Relaxed structures: Pnma PrScO3(001) on I-42d CuGaSe2(110)

2 cells of PrScO3(001) on 2 of CuGaSe2(110), with [010] along [1-10]; the film is strained by −1.6% and −4.9% in the plane and +2.9% along its normal. The learned potential PET-MAD placed the film on the substrate, for up to three pairs of terminations. DFT then relaxed up to 6 Å on each side of the interface, with the rest of the substrate held and the rest of the film rigid, and the same atoms of each slab alone.

The interface (24 Cu, 24 Ga, 84 O, 28 Pr, 28 Sc and 48 Se atoms), relaxed in r2SCAN+rVV10:
236
Lattice="4.6083 6.4309 0 -8.9742 6.4309 0 0 0 57.6" pbc="T T F"
Se -3.401 2.473 7.226
Se -5.584 8.904 7.226
Se -7.938 5.701 7.567
Se -1.146 5.7 7.567
Ga -5.898 6.819 8.146
Ga 0.893 6.819 8.146
Cu -1.494 3.41 8.171
Cu -3.676 9.841 8.171
Cu -6.474 9.459 9.367
Cu 0.317 9.459 9.367
Se 0.098 2.423 9.58
Se -4.485 5.522 9.576
Se 2.306 5.522 9.576
Ga -2.25 6.434 9.565
Ga 4.541 6.435 9.565
Se -2.085 8.853 9.58
Ga -1.067 3.226 11.535
Cu -5.586 6.423 11.521
Cu 1.205 6.423 11.521
Se -5.537 8.832 11.511
Se 1.254 8.832 11.511
Ga -3.25 9.657 11.535
Se -7.863 5.647 11.555
Se -1.071 5.647 11.555
Cu 0 0 13.514
Se 0.021 2.399 13.529
Ga -4.487 3.215 13.514
Ga 2.304 3.215 13.514
Se -4.448 5.639 13.499
Se 2.343 5.639 13.499
Cu -2.183 6.431 13.514
Se -2.161 8.83 13.529
Se -3.356 2.424 15.507
Cu -1.091 3.215 15.492
Se -1.07 5.615 15.477
Ga -5.579 6.431 15.492
Ga 1.213 6.431 15.492
Se -5.539 8.855 15.507
Cu -3.274 9.646 15.492
Se -3.253 12.045 15.477
Ga 0 0 17.47
Se 0.039 2.424 17.455
Cu -4.487 3.215 17.47
Cu 2.304 3.215 17.47
Se -4.466 5.615 17.485
Se 2.326 5.615 17.485
Ga -2.183 6.431 17.47
Se -2.144 8.855 17.455
Ga -1.091 3.215 19.448
Cu -5.579 6.431 19.448
Cu 1.213 6.431 19.448
Se -5.557 8.83 19.433
Se 1.234 8.83 19.433
Ga -3.274 9.646 19.448
Se -7.843 5.639 19.463
Se -1.052 5.639 19.463
Cu 0 0 21.426
Se 0.021 2.399 21.441
Ga -4.487 3.215 21.426
Ga 2.304 3.215 21.426
Se -4.448 5.639 21.41
Se 2.343 5.639 21.41
Cu -2.183 6.431 21.426
Se -2.161 8.83 21.441
Se -3.356 2.424 23.419
Cu -1.091 3.215 23.404
Se -1.07 5.615 23.388
Ga -5.579 6.431 23.404
Ga 1.213 6.431 23.404
Se -5.539 8.855 23.419
Cu -3.274 9.646 23.404
Se -3.253 12.045 23.388
Se -2.127 8.839 25.321
Se 0.05 2.422 25.355
Cu -4.483 3.213 25.383
Cu 2.299 3.245 25.368
Se -4.47 5.603 25.402
Se 2.309 5.632 25.415
Ga -2.187 6.415 25.387
Ga 4.599 6.425 25.384
Ga -1.095 3.211 27.33
Se -5.541 8.793 27.29
Se 1.244 8.802 27.336
Ga -3.253 9.641 27.293
Se -7.851 5.631 27.374
Se -1.062 5.632 27.394
Cu -5.579 6.399 27.374
Cu 1.222 6.388 27.437
Se -2.08 8.828 29.235
Ga -6.677 9.57 29.247
Se -0.04 2.386 29.347
Ga -4.346 3.395 29.269
Se 2.288 5.568 29.409
Se -4.585 5.751 29.442
Cu -2.244 6.345 29.357
Cu -4.38 12.787 29.358
O -5.973 8.9 30.845
O -3.593 2.783 30.874
O -7.99 5.912 31.049
O -1.458 5.597 31.069
Pr -3.802 10.038 31.543
Pr 0.5 6.842 31.575
Pr -1.514 3.472 32.05
Pr -6.067 6.741 32.054
O -1.362 8.236 32.063
Sc -2.699 6.738 32.239
Sc 4.105 6.685 32.237
Sc 1.846 3.571 32.283
O 3.363 4.839 32.32
Sc -0.398 9.969 32.307
O 0.461 2.069 32.525
O -4.082 5.302 32.656
O 0.524 4.926 33.035
O 2.347 7.545 32.979
O -4.046 8.154 33.01
O -2.117 10.749 33.078
O -1.902 6.393 34.023
O 0.217 9.325 34.041
O -6.468 9.55 34.071
O -4.257 12.641 34.072
O -1.688 3.599 34.354
O -6.177 6.811 34.381
Sc -0.493 5.186 34.923
Pr 2.768 5.276 34.925
Sc -5.003 8.392 34.909
Sc 1.814 8.38 34.924
Pr -1.789 8.528 34.944
Sc -2.688 11.626 34.931
Pr 0.761 1.839 35.088
Pr -3.711 5.051 35.088
O 0.8 6.682 35.472
O -3.748 9.935 35.466
O -1.303 1.372 36.232
O 0.518 3.955 36.249
O -5.784 4.569 36.216
O -3.937 7.176 36.221
O -3.451 2.985 36.626
O -1.695 5.487 36.602
O -7.938 6.2 36.626
O -6.182 8.703 36.602
O 3.037 5.074 37.242
O -1.45 8.289 37.242
Pr -1.484 3.459 37.795
Pr -5.971 6.674 37.795
Sc 1.774 3.54 37.85
Sc -2.713 6.756 37.85
Pr 0.546 6.836 37.912
Sc 4.08 6.755 37.851
Sc -0.407 9.971 37.851
Pr -3.941 10.052 37.912
O 0.516 2.007 38.457
O -3.971 5.222 38.457
O 0.764 4.808 39.105
O 2.516 7.312 39.08
O -3.723 8.024 39.105
O -1.971 10.527 39.08
O -1.479 6.413 39.481
O 0.275 8.921 39.508
O -5.966 9.629 39.481
O -4.212 12.136 39.508
O -1.726 3.612 40.129
O -6.213 6.828 40.129
Sc -0.468 5.148 40.738
Pr 2.792 5.226 40.68
Sc -4.955 8.363 40.738
Pr -1.695 8.442 40.68
Sc 1.837 8.364 40.738
Sc -2.65 11.579 40.738
Pr 0.759 1.849 40.794
Pr -3.728 5.064 40.794
O 0.793 6.682 41.345
O -3.694 9.898 41.345
O -1.208 1.371 41.961
O 0.549 3.879 41.985
O -5.695 4.586 41.961
O -3.938 7.094 41.985
O -3.451 2.985 42.399
O -1.695 5.487 42.375
O -7.938 6.2 42.399
O -6.182 8.703 42.375
O 3.037 5.074 43.014
O -1.45 8.289 43.014
Pr -1.484 3.459 43.568
Sc 1.774 3.54 43.623
Pr -5.971 6.674 43.568
Sc -2.713 6.756 43.623
Sc 4.08 6.755 43.623
Sc -0.407 9.971 43.623
Pr 0.546 6.836 43.684
Pr -3.941 10.052 43.684
O 0.516 2.007 44.23
O -3.971 5.222 44.23
O 0.764 4.808 44.877
O 2.516 7.312 44.852
O -3.723 8.024 44.877
O -1.971 10.527 44.852
O -1.477 6.435 45.255
O 0.269 8.918 45.275
O -5.964 9.65 45.255
O -4.218 12.134 45.275
O -1.738 3.618 45.939
O -6.225 6.834 45.939
Sc -0.481 5.146 46.525
Pr 2.807 5.223 46.52
Sc -4.968 8.361 46.525
Pr -1.68 8.438 46.52
Sc 1.825 8.369 46.518
Sc -2.662 11.584 46.518
Pr 0.765 1.822 46.55
Pr -3.722 5.037 46.55
O 0.862 6.62 47.1
O -3.625 9.836 47.1
O -1.221 1.284 47.697
O 0.625 3.872 47.709
O -5.708 4.499 47.697
O -3.862 7.088 47.709
O -3.593 2.914 48.14
O -1.67 5.609 48.136
O -8.08 6.13 48.14
O -6.157 8.824 48.136
O 3.055 5.049 49.295
O -1.432 8.265 49.295
Sc -0.634 0.496 49.417
Sc 1.57 3.576 49.423
Sc -5.121 3.712 49.417
Sc -2.917 6.792 49.423
Pr 0.602 6.809 49.422
Pr -3.885 10.024 49.422
Pr -1.703 3.594 49.532
Pr -6.19 6.809 49.532
O 0.882 1.74 50.048
O -3.605 4.955 50.048
O 0.198 4.757 50.333
O 2.419 7.851 50.329
O -4.289 7.973 50.333
O -2.068 11.067 50.329

The strained slab of Pnma PrScO3(001) alone (84 O, 28 Pr and 28 Sc atoms), relaxed in r2SCAN+rVV10:
140
Lattice="4.6083 6.4309 0 -8.9742 6.4309 0 0 0 33.6" pbc="T T F"
O -3.361 2.415 7.25
O -1.132 5.514 7.242
O -7.848 5.63 7.25
O -5.619 8.729 7.242
O 2.636 5.34 7.515
O -1.851 8.555 7.514
Sc 1.983 3.49 8.119
Sc 4.175 6.558 8.126
Sc -2.504 6.705 8.118
Pr 0.751 6.686 8.094
Sc -0.312 9.773 8.126
Pr -3.735 9.901 8.092
Pr -1.518 3.444 8.152
Pr -6.006 6.66 8.152
O 0.483 2.017 8.299
O -4.004 5.233 8.299
O 0.753 4.626 9.464
O 2.689 7.361 9.453
O -3.733 7.842 9.464
O -1.798 10.576 9.453
O -1.498 6.439 9.812
O 0.273 8.95 9.838
O -5.986 9.654 9.812
O -4.214 12.166 9.839
O -1.828 3.678 10.426
O -6.314 6.893 10.426
Pr 0.724 1.849 11.009
Pr -3.763 5.065 11.009
Sc -0.472 5.143 11.033
Pr 2.763 5.255 10.988
Sc -4.959 8.358 11.033
Sc 1.83 8.353 11.042
Pr -1.724 8.471 10.987
Sc -2.657 11.568 11.042
O 0.806 6.655 11.619
O -3.681 9.871 11.619
O -1.208 1.387 12.272
O 0.517 3.836 12.29
O -5.696 4.602 12.272
O -3.97 7.052 12.29
O -3.463 2.973 12.69
O -1.708 5.476 12.666
O -7.951 6.189 12.69
O -6.195 8.691 12.666
O 3.025 5.062 13.305
O -1.462 8.277 13.305
Pr -1.497 3.447 13.859
Sc 1.762 3.529 13.914
Pr -5.984 6.662 13.859
Sc -2.725 6.744 13.914
Sc 4.067 6.744 13.914
Sc -0.42 9.959 13.914
Pr 0.533 6.825 13.975
Pr -3.954 10.04 13.975
O 0.503 1.995 14.521
O -3.984 5.21 14.521
O 2.503 7.3 15.143
O -1.984 10.515 15.143
O 0.751 4.796 15.168
O -3.736 8.012 15.168
O -1.491 6.402 15.544
O -5.978 9.617 15.544
O 0.263 8.909 15.571
O -4.225 12.124 15.571
O -1.738 3.601 16.192
O -6.225 6.816 16.192
Pr 2.779 5.215 16.743
Pr -1.708 8.43 16.743
Sc -0.481 5.136 16.801
Sc -4.968 8.351 16.801
Sc 1.825 8.352 16.802
Sc -2.662 11.567 16.802
Pr 0.747 1.837 16.857
Pr -3.741 5.052 16.857
O 0.781 6.67 17.408
O -3.706 9.886 17.408
O -1.22 1.359 18.024
O 0.536 3.867 18.048
O -5.707 4.574 18.024
O -3.951 7.083 18.048
O -1.708 5.476 18.438
O -6.195 8.691 18.438
O -3.463 2.973 18.462
O -7.951 6.189 18.462
O 3.025 5.062 19.078
O -1.462 8.277 19.078
Pr -1.497 3.447 19.631
Pr -5.984 6.662 19.631
Sc 1.762 3.529 19.686
Sc -2.725 6.744 19.686
Sc 4.067 6.744 19.686
Pr 0.533 6.825 19.748
Pr -3.954 10.04 19.748
Sc -0.42 9.959 19.686
O 0.503 1.995 20.293
O -3.984 5.21 20.293
O 0.751 4.796 20.941
O 2.503 7.3 20.916
O -3.736 8.012 20.941
O -1.984 10.515 20.916
O -1.489 6.423 21.318
O 0.257 8.906 21.338
O -5.976 9.638 21.318
O -4.23 12.122 21.338
O -1.751 3.607 22.003
O -6.238 6.822 22.003
Pr 0.752 1.81 22.614
Pr -3.735 5.026 22.614
Sc -0.494 5.134 22.589
Pr 2.794 5.211 22.584
Sc -4.981 8.349 22.589
Pr -1.693 8.426 22.584
Sc 1.812 8.357 22.582
Sc -2.675 11.572 22.582
O 0.85 6.609 23.163
O -3.637 9.824 23.163
O -1.233 1.272 23.761
O 0.613 3.86 23.773
O -5.72 4.487 23.761
O -3.874 7.076 23.773
O -3.605 2.902 24.204
O -1.683 5.597 24.199
O -8.092 6.118 24.204
O -6.17 8.812 24.199
O 3.042 5.038 25.359
O -1.445 8.253 25.359
Sc -0.647 0.484 25.48
Sc 1.558 3.564 25.486
Sc -5.134 3.7 25.48
Sc -2.929 6.78 25.486
Pr 0.59 6.797 25.486
Pr -3.898 10.013 25.486
Pr -1.715 3.582 25.595
Pr -6.202 6.798 25.595
O 0.869 1.728 26.111
O -3.618 4.944 26.111
O 0.186 4.746 26.397
O 2.407 7.84 26.392
O -4.301 7.961 26.397
O -2.08 11.055 26.392
